Relaxed structures: Fd-3m YPt2(100) on P63/mmc PtSn(10-10)

3 cells of YPt2(100) on 4 of PtSn(10-10), with [011] along [0001]; the film is strained by +2.0% and +1.3% in the plane and −1.5% along its normal. The learned potential PET-MAD placed the film on the substrate, for up to three pairs of terminations. DFT then relaxed up to 6 Å on each side of the interface, with the rest of the substrate held and the rest of the film rigid, and the same atoms of each slab alone.

The interface (74 Pt, 32 Sn and 21 Y atoms), relaxed in r2SCAN+rVV10:
127
Lattice="0 5.4663 0 -16.5122 0 0 0 0 40.32" pbc="T T F"
Sn -12.386 1.37 7.151
Sn -8.258 1.37 7.151
Sn -4.129 1.37 7.151
Sn -0.001 1.37 7.151
Pt -14.452 2.757 8.207
Pt -10.324 2.757 8.207
Pt -6.196 2.757 8.207
Pt -2.068 2.757 8.207
Pt -14.452 5.452 8.211
Pt -10.324 5.452 8.211
Pt -6.196 5.452 8.211
Pt -2.068 5.452 8.211
Sn -12.385 4.101 9.344
Sn -8.257 4.101 9.344
Sn -4.129 4.101 9.344
Sn -0.001 4.101 9.344
Sn -14.446 1.369 10.543
Sn -10.318 1.369 10.543
Sn -6.19 1.369 10.543
Sn -2.062 1.369 10.543
Pt -12.385 2.734 11.724
Pt -8.257 2.734 11.724
Pt -4.129 2.734 11.724
Pt -0.001 2.734 11.724
Pt -12.386 5.465 11.722
Pt -8.258 5.465 11.722
Pt -4.13 5.465 11.722
Pt -0.002 5.465 11.722
Sn -14.448 4.1 12.897
Sn -10.32 4.1 12.897
Sn -6.192 4.1 12.897
Sn -2.064 4.1 12.897
Sn -12.384 1.367 14.089
Sn -8.256 1.367 14.089
Sn -4.128 1.367 14.089
Sn 0 1.367 14.089
Pt -14.493 2.734 15.224
Pt -10.278 2.733 15.22
Pt -14.457 0.006 15.269
Pt -10.312 0.006 15.269
Pt -6.194 0.012 15.281
Pt -2.065 0.012 15.278
Pt -6.176 2.735 15.334
Pt -2.08 2.736 15.334
Sn -12.385 3.994 16.3
Sn -8.253 4.098 16.476
Sn -0.006 4.105 16.477
Sn -4.129 4.163 16.509
Sn -14.522 1.454 17.602
Sn -10.26 1.456 17.598
Sn -6.18 1.332 17.715
Sn -2.083 1.33 17.711
Pt -12.39 0.056 18.4
Pt -16.465 0.007 18.811
Pt -8.315 0.01 18.8
Pt -4.131 2.73 18.841
Pt -12.388 2.753 18.758
Pt -16.48 2.743 18.905
Pt -8.308 2.745 18.91
Pt -4.127 5.46 18.968
Sn -14.292 4.302 19.873
Sn -10.485 4.311 19.871
Sn -6.3 4.018 20.138
Sn -1.969 4.007 20.157
Pt -6.859 1.28 20.846
Pt -1.467 1.277 20.829
Pt -12.42 1.106 20.915
Y -15.186 1.753 21.473
Y -9.653 1.756 21.475
Y -4.164 1.947 21.626
Pt -11.049 4.723 22.444
Pt -13.786 4.724 22.452
Pt -8.212 4.823 22.487
Pt -0.113 4.825 22.485
Pt -5.554 4.866 22.527
Pt -2.771 4.868 22.527
Y -12.424 2.198 23.439
Y -6.945 2.198 23.477
Y -1.388 2.191 23.472
Pt -15.199 3.297 24.212
Pt -9.65 3.298 24.213
Pt -4.164 3.39 24.29
Pt -15.124 0.548 24.444
Pt -9.718 0.549 24.442
Pt -4.165 0.639 24.452
Y -12.418 4.87 25.314
Y -6.92 4.876 25.291
Y -1.401 4.872 25.288
Pt -13.796 2.104 26.213
Pt -11.044 2.104 26.212
Pt -8.292 2.104 26.213
Pt -5.54 2.104 26.212
Pt -2.788 2.104 26.213
Pt -0.036 2.104 26.212
Y -15.174 4.835 27.147
Y -9.669 4.835 27.147
Y -4.165 4.835 27.147
Pt -12.42 0.735 28.09
Pt -6.915 0.735 28.09
Pt -1.411 0.735 28.09
Pt -12.419 3.468 28.093
Pt -6.915 3.468 28.093
Pt -1.411 3.468 28.093
Y -15.309 2.101 29.018
Y -9.805 2.101 29.018
Y -4.301 2.101 29.018
Pt -13.9 4.834 29.89
Pt -8.396 4.834 29.89
Pt -2.892 4.834 29.89
Pt -11.13 4.835 30.058
Pt -5.626 4.835 30.058
Pt -0.122 4.835 30.058
Y -12.624 2.1 30.753
Y -7.12 2.1 30.753
Y -1.616 2.1 30.753
Pt -15.107 0.788 31.832
Pt -9.603 0.788 31.832
Pt -4.099 0.788 31.832
Pt -15.109 3.414 31.831
Pt -9.605 3.414 31.831
Pt -4.101 3.414 31.831
Y -12.517 4.836 32.695
Y -7.013 4.836 32.695
Y -1.509 4.836 32.695
Pt -11.583 2.103 33.171
Pt -6.079 2.103 33.171
Pt -0.575 2.103 33.171

The strained slab of Fd-3m YPt2(100) alone (42 Pt and 21 Y atoms), relaxed in r2SCAN+rVV10:
63
Lattice="0 5.4663 0 -16.5122 0 0 0 0 25.6" pbc="T T F"
Pt -12.43 1.249 6.776
Pt -6.925 1.249 6.776
Pt -1.421 1.249 6.777
Y -15.188 2.225 7.266
Y -9.684 2.226 7.266
Y -4.18 2.224 7.267
Pt -13.739 4.78 8.119
Pt -11.117 4.778 8.116
Pt -8.235 4.779 8.118
Pt -5.614 4.778 8.116
Pt -2.731 4.779 8.119
Pt -0.109 4.777 8.116
Y -12.437 2.309 9.18
Y -6.934 2.308 9.181
Y -1.429 2.308 9.181
Pt -15.186 0.773 9.905
Pt -9.681 0.774 9.904
Pt -4.177 0.771 9.906
Pt -15.184 3.534 10.011
Pt -9.68 3.536 10.011
Pt -4.176 3.533 10.01
Y -12.426 4.963 10.973
Y -6.921 4.963 10.973
Y -1.417 4.962 10.973
Pt -13.805 2.106 11.864
Pt -11.053 2.106 11.863
Pt -8.301 2.106 11.864
Pt -5.549 2.106 11.863
Pt -2.797 2.106 11.864
Pt -0.045 2.106 11.863
Y -15.182 4.838 12.798
Y -9.678 4.838 12.798
Y -4.174 4.838 12.798
Pt -12.428 0.738 13.741
Pt -6.924 0.738 13.741
Pt -1.42 0.738 13.741
Pt -12.428 3.471 13.744
Pt -6.924 3.471 13.744
Pt -1.42 3.471 13.744
Y -15.318 2.104 14.669
Y -9.814 2.104 14.669
Y -4.31 2.104 14.669
Pt -13.909 4.837 15.541
Pt -8.405 4.837 15.541
Pt -2.901 4.837 15.541
Pt -11.139 4.837 15.709
Pt -5.634 4.837 15.709
Pt -0.13 4.837 15.709
Y -12.633 2.103 16.404
Y -7.129 2.103 16.404
Y -1.625 2.103 16.404
Pt -15.116 0.791 17.483
Pt -9.612 0.791 17.483
Pt -4.108 0.791 17.483
Pt -15.118 3.417 17.482
Pt -9.614 3.417 17.482
Pt -4.11 3.417 17.482
Y -12.526 4.838 18.346
Y -7.022 4.838 18.346
Y -1.518 4.838 18.346
Pt -11.591 2.106 18.822
Pt -6.087 2.106 18.822
Pt -0.583 2.106 18.822

The interface (74 Pt, 32 Sn and 21 Y atoms), relaxed in r2SCAN+rVV10:
127
Lattice="0 5.4663 0 -16.5122 0 0 0 0 40.32" pbc="T T F"
Sn -12.386 1.37 7.114
Sn -8.258 1.37 7.114
Sn -4.129 1.37 7.114
Sn -0.001 1.37 7.114
Pt -14.452 2.757 8.17
Pt -10.324 2.757 8.17
Pt -6.196 2.757 8.17
Pt -2.068 2.757 8.17
Pt -14.452 5.452 8.174
Pt -10.324 5.452 8.174
Pt -6.196 5.452 8.174
Pt -2.068 5.452 8.174
Sn -12.385 4.101 9.307
Sn -8.257 4.101 9.307
Sn -4.129 4.101 9.307
Sn -0.001 4.101 9.307
Sn -14.446 1.369 10.505
Sn -10.318 1.369 10.505
Sn -6.19 1.369 10.505
Sn -2.062 1.369 10.505
Pt -12.385 2.734 11.687
Pt -8.257 2.734 11.687
Pt -4.129 2.734 11.687
Pt -0.001 2.734 11.687
Pt -12.386 5.465 11.685
Pt -8.258 5.465 11.685
Pt -4.13 5.465 11.685
Pt -0.002 5.465 11.685
Sn -14.448 4.1 12.86
Sn -10.32 4.1 12.86
Sn -6.192 4.1 12.86
Sn -2.064 4.1 12.86
Sn -12.384 1.367 14.052
Sn -8.256 1.367 14.052
Sn -4.128 1.367 14.052
Sn 0 1.367 14.052
Pt -14.441 0.004 15.237
Pt -6.201 0.005 15.239
Pt -2.064 0.008 15.23
Pt -14.439 2.727 15.242
Pt -6.203 2.726 15.245
Pt -2.064 2.723 15.236
Pt -10.319 5.461 15.24
Pt -10.319 2.737 15.252
Sn -12.39 4.107 16.435
Sn -8.25 4.107 16.442
Sn -4.13 4.103 16.358
Sn 0.001 4.103 16.361
Sn -10.314 1.349 17.571
Sn -14.43 1.352 17.627
Sn -6.212 1.352 17.635
Sn -2.063 1.353 17.635
Pt -4.117 2.722 18.741
Pt -0.008 2.722 18.742
Pt -12.355 0.029 18.824
Pt -8.282 0.024 18.841
Pt -12.368 2.689 18.782
Pt -8.273 2.69 18.8
Pt -4.114 5.456 18.764
Pt -0.013 5.459 18.766
Sn -10.328 4.064 19.72
Sn -14.396 4.096 19.762
Sn -6.239 4.091 19.778
Sn -2.059 4.064 19.935
Y -10.275 1.327 21.074
Y -15.783 1.427 21.239
Y -4.772 1.427 21.251
Pt -11.741 4.298 22.027
Pt -8.832 4.294 21.988
Pt -3.368 4.224 22.222
Pt -0.683 4.212 22.204
Pt -14.37 4.206 22.312
Pt -6.201 4.21 22.327
Y -12.983 1.519 23.183
Y -7.575 1.513 23.187
Y -2.02 1.531 23.256
Pt -10.269 2.793 23.819
Pt -10.267 0.03 24.007
Pt -15.799 0.207 23.997
Pt -4.766 0.204 24.01
Pt -15.807 2.928 24.124
Pt -4.75 2.923 24.124
Y -13.002 4.248 25.023
Y -7.561 4.243 25.024
Y -2.022 4.256 24.991
Pt -14.401 1.483 25.896
Pt -11.638 1.524 25.852
Pt -8.919 1.526 25.861
Pt -6.157 1.486 25.901
Pt -3.4 1.482 25.935
Pt -0.643 1.481 25.935
Y -15.784 4.232 26.836
Y -10.28 4.232 26.836
Y -4.776 4.232 26.836
Pt -13.03 0.132 27.779
Pt -7.526 0.132 27.779
Pt -2.022 0.132 27.779
Pt -13.029 2.865 27.782
Pt -7.525 2.865 27.782
Pt -2.021 2.865 27.782
Y -15.772 1.498 28.701
Y -10.268 1.498 28.701
Y -4.764 1.498 28.701
Pt -14.383 4.234 29.646
Pt -11.65 4.233 29.629
Pt -8.879 4.234 29.646
Pt -6.146 4.233 29.629
Pt -3.375 4.234 29.646
Pt -0.642 4.233 29.629
Y -13.019 1.498 30.605
Y -7.515 1.498 30.605
Y -2.011 1.498 30.605
Pt -15.781 0.143 31.448
Pt -10.277 0.143 31.448
Pt -4.773 0.143 31.448
Pt -15.78 2.845 31.438
Pt -10.276 2.845 31.438
Pt -4.772 2.845 31.438
Y -13.008 4.237 32.638
Y -7.504 4.237 32.638
Y -2 4.237 32.638
Pt -14.299 1.497 33.196
Pt -11.743 1.498 33.207
Pt -8.795 1.497 33.196
Pt -6.239 1.498 33.207
Pt -3.291 1.497 33.196
Pt -0.735 1.498 33.207

The strained slab of Fd-3m YPt2(100) alone (42 Pt and 21 Y atoms), relaxed in r2SCAN+rVV10:
63
Lattice="0 5.4663 0 -16.5122 0 0 0 0 25.6" pbc="T T F"
Y -15.78 1.222 6.903
Y -10.269 2.013 6.902
Y -4.782 2.023 6.903
Pt -11.744 4.264 7.72
Pt -8.809 4.29 7.712
Pt -6.243 4.305 7.718
Pt -3.304 4.266 7.718
Pt -0.737 4.449 7.72
Pt -14.311 4.451 7.718
Y -13.025 1.625 8.73
Y -2.022 1.631 8.729
Y -7.525 1.651 8.744
Pt -10.271 0.465 9.31
Pt -4.768 0.472 9.308
Pt -15.777 2.786 9.309
Pt -15.779 0.062 9.694
Pt -10.272 3.193 9.694
Pt -4.777 3.199 9.694
Y -13.026 4.357 10.538
Y -7.525 4.378 10.543
Y -2.021 4.362 10.538
Pt -11.64 1.589 11.409
Pt -8.914 1.6 11.419
Pt -6.134 1.599 11.416
Pt -3.409 1.593 11.412
Pt -14.417 1.665 11.415
Pt -0.632 1.666 11.411
Y -15.78 4.361 12.354
Y -10.276 4.361 12.354
Y -4.772 4.361 12.354
Pt -13.026 0.261 13.297
Pt -7.522 0.261 13.297
Pt -2.018 0.261 13.297
Pt -13.026 2.994 13.3
Pt -7.521 2.994 13.3
Pt -2.017 2.994 13.3
Y -15.769 1.627 14.219
Y -10.265 1.627 14.219
Y -4.761 1.627 14.219
Pt -11.646 4.363 15.147
Pt -6.142 4.363 15.147
Pt -0.638 4.363 15.147
Pt -14.38 4.363 15.164
Pt -8.876 4.363 15.164
Pt -3.372 4.363 15.164
Y -13.016 1.627 16.123
Y -7.512 1.627 16.123
Y -2.008 1.627 16.123
Pt -15.777 0.273 16.966
Pt -10.273 0.273 16.966
Pt -4.769 0.273 16.966
Pt -15.776 2.974 16.956
Pt -10.272 2.974 16.956
Pt -4.768 2.974 16.956
Y -13.005 4.367 18.155
Y -7.501 4.367 18.155
Y -1.997 4.367 18.155
Pt -14.296 1.626 18.713
Pt -11.74 1.628 18.725
Pt -8.792 1.626 18.713
Pt -6.236 1.628 18.725
Pt -3.288 1.626 18.713
Pt -0.732 1.628 18.725

The interface (74 Pt, 32 Sn and 21 Y atoms), relaxed in r2SCAN+rVV10:
127
Lattice="0 5.4663 0 -16.5122 0 0 0 0 40.32" pbc="T T F"
Sn -12.386 1.37 7.107
Sn -8.258 1.37 7.107
Sn -4.129 1.37 7.107
Sn -0.001 1.37 7.107
Pt -14.452 2.757 8.163
Pt -10.324 2.757 8.163
Pt -6.196 2.757 8.163
Pt -2.068 2.757 8.163
Pt -14.452 5.452 8.167
Pt -10.324 5.452 8.167
Pt -6.196 5.452 8.167
Pt -2.068 5.452 8.167
Sn -12.385 4.101 9.3
Sn -8.257 4.101 9.3
Sn -4.129 4.101 9.3
Sn -0.001 4.101 9.3
Sn -14.446 1.369 10.499
Sn -10.318 1.369 10.499
Sn -6.19 1.369 10.499
Sn -2.062 1.369 10.499
Pt -12.385 2.734 11.68
Pt -8.257 2.734 11.68
Pt -4.129 2.734 11.68
Pt -0.001 2.734 11.68
Pt -12.386 5.465 11.678
Pt -8.258 5.465 11.678
Pt -4.13 5.465 11.678
Pt -0.002 5.465 11.678
Sn -14.448 4.1 12.853
Sn -10.32 4.1 12.853
Sn -6.192 4.1 12.853
Sn -2.064 4.1 12.853
Sn -12.384 1.367 14.045
Sn -8.256 1.367 14.045
Sn -4.128 1.367 14.045
Sn 0 1.367 14.045
Pt -10.356 2.725 15.204
Pt -6.156 2.724 15.205
Pt -10.343 5.462 15.193
Pt -6.169 5.462 15.194
Pt -14.497 0.007 15.277
Pt -2.017 0.008 15.282
Pt -14.461 2.731 15.25
Pt -2.051 2.732 15.252
Sn -8.256 4.079 16.235
Sn -12.424 4.172 16.404
Sn -4.089 4.173 16.409
Sn 0 4.11 16.575
Sn -10.417 1.304 17.552
Sn -6.095 1.298 17.557
Sn -14.575 1.301 17.696
Sn -1.939 1.307 17.702
Pt -8.254 2.587 18.457
Pt -8.263 5.405 18.541
Pt -12.493 2.737 18.609
Pt -4.031 2.739 18.613
Pt -16.506 2.833 18.91
Pt -12.341 0.057 18.959
Pt -4.167 0.059 18.975
Pt -16.511 0.127 19.328
Sn -10.241 3.898 19.5
Sn -6.283 3.915 19.511
Sn -14.248 4.133 20.137
Sn -2.249 4.118 20.125
Pt -4.09 1.847 21.203
Pt -12.362 1.851 21.199
Pt -15.162 1.781 21.262
Pt -1.289 1.797 21.277
Pt -9.665 2.066 21.355
Pt -6.788 2.063 21.364
Y -11.217 4.871 22.127
Y -5.221 4.857 22.118
Y -16.504 4.625 22.162
Pt -2.714 3.446 22.936
Pt -13.752 3.454 22.923
Pt -8.233 0.593 23.086
Pt -13.723 0.762 23.245
Pt -2.729 0.757 23.248
Pt -8.233 3.288 23.206
Y -16.479 1.92 24.006
Y -10.975 2.075 23.992
Y -5.484 2.067 23.991
Pt -15.11 4.668 24.937
Pt -6.845 4.729 24.94
Pt -1.346 4.665 24.94
Pt -12.372 4.663 24.953
Pt -9.605 4.728 24.95
Pt -4.083 4.666 24.959
Y -8.23 1.948 25.858
Y -13.72 2 25.865
Y -2.735 2 25.864
Pt -16.485 0.588 26.816
Pt -10.981 0.588 26.816
Pt -5.477 0.588 26.816
Pt -16.486 3.321 26.813
Pt -10.982 3.321 26.813
Pt -5.478 3.321 26.813
Y -13.734 4.69 27.759
Y -8.23 4.69 27.759
Y -2.726 4.69 27.759
Pt -15.105 1.982 28.702
Pt -12.37 1.992 28.699
Pt -9.601 1.982 28.702
Pt -6.866 1.992 28.699
Pt -4.097 1.982 28.702
Pt -1.362 1.992 28.699
Y -16.484 4.644 29.55
Y -10.98 4.644 29.55
Y -5.476 4.644 29.55
Pt -13.726 0.346 30.382
Pt -8.222 0.346 30.382
Pt -2.718 0.346 30.382
Pt -13.746 3.072 30.824
Pt -8.242 3.072 30.824
Pt -2.738 3.072 30.824
Y -16.482 1.904 31.365
Y -10.977 1.904 31.365
Y -5.474 1.904 31.365
Pt -12.259 4.743 32.383
Pt -6.755 4.743 32.383
Pt -1.251 4.743 32.383
Pt -15.213 4.77 32.384
Pt -9.709 4.77 32.384
Pt -4.205 4.77 32.384
Y -13.727 1.496 33.226
Y -8.223 1.496 33.226
Y -2.719 1.496 33.226

The strained slab of Fd-3m YPt2(100) alone (42 Pt and 21 Y atoms), relaxed in r2SCAN+rVV10:
63
Lattice="0 5.4663 0 -16.5122 0 0 0 0 25.6" pbc="T T F"
Pt -15.192 1.973 6.891
Pt -12.282 1.966 6.88
Pt -9.688 1.973 6.892
Pt -6.778 1.966 6.881
Pt -4.184 1.972 6.891
Pt -1.273 1.966 6.881
Y -11.01 4.702 7.505
Y -5.505 4.701 7.505
Y 0 4.701 7.505
Pt -8.23 0.649 8.65
Pt -2.726 0.646 8.649
Pt -13.723 3.341 8.614
Pt -8.219 3.339 8.615
Pt -2.715 3.337 8.617
Pt -13.734 0.65 8.651
Y -11.015 1.97 9.485
Y -5.511 1.97 9.485
Y -0.007 1.97 9.485
Pt -15.273 4.699 10.307
Pt -9.769 4.699 10.307
Pt -4.265 4.699 10.308
Pt -12.539 4.707 10.564
Pt -7.035 4.707 10.564
Pt -1.531 4.707 10.564
Y -13.774 1.984 11.399
Y -8.27 1.984 11.4
Y -2.766 1.983 11.4
Pt -16.488 0.606 12.309
Pt -10.984 0.606 12.309
Pt -5.48 0.606 12.309
Pt -16.489 3.339 12.306
Pt -10.985 3.339 12.306
Pt -5.481 3.339 12.306
Y -13.737 4.708 13.252
Y -8.233 4.708 13.252
Y -2.729 4.708 13.252
Pt -15.108 2 14.195
Pt -12.373 2.01 14.193
Pt -9.604 2 14.195
Pt -6.869 2.01 14.193
Pt -4.1 2 14.195
Pt -1.365 2.01 14.193
Y -16.487 4.662 15.043
Y -10.983 4.662 15.043
Y -5.479 4.662 15.043
Pt -13.729 0.364 15.875
Pt -8.225 0.364 15.875
Pt -2.721 0.364 15.875
Pt -13.749 3.09 16.317
Pt -8.245 3.09 16.317
Pt -2.741 3.09 16.317
Y -16.485 1.922 16.859
Y -10.981 1.922 16.859
Y -5.477 1.922 16.859
Pt -15.216 4.788 17.878
Pt -12.263 4.761 17.876
Pt -9.712 4.788 17.878
Pt -6.758 4.761 17.876
Pt -4.208 4.788 17.878
Pt -1.254 4.761 17.876
Y -13.73 1.514 18.72
Y -8.226 1.514 18.72
Y -2.722 1.514 18.72
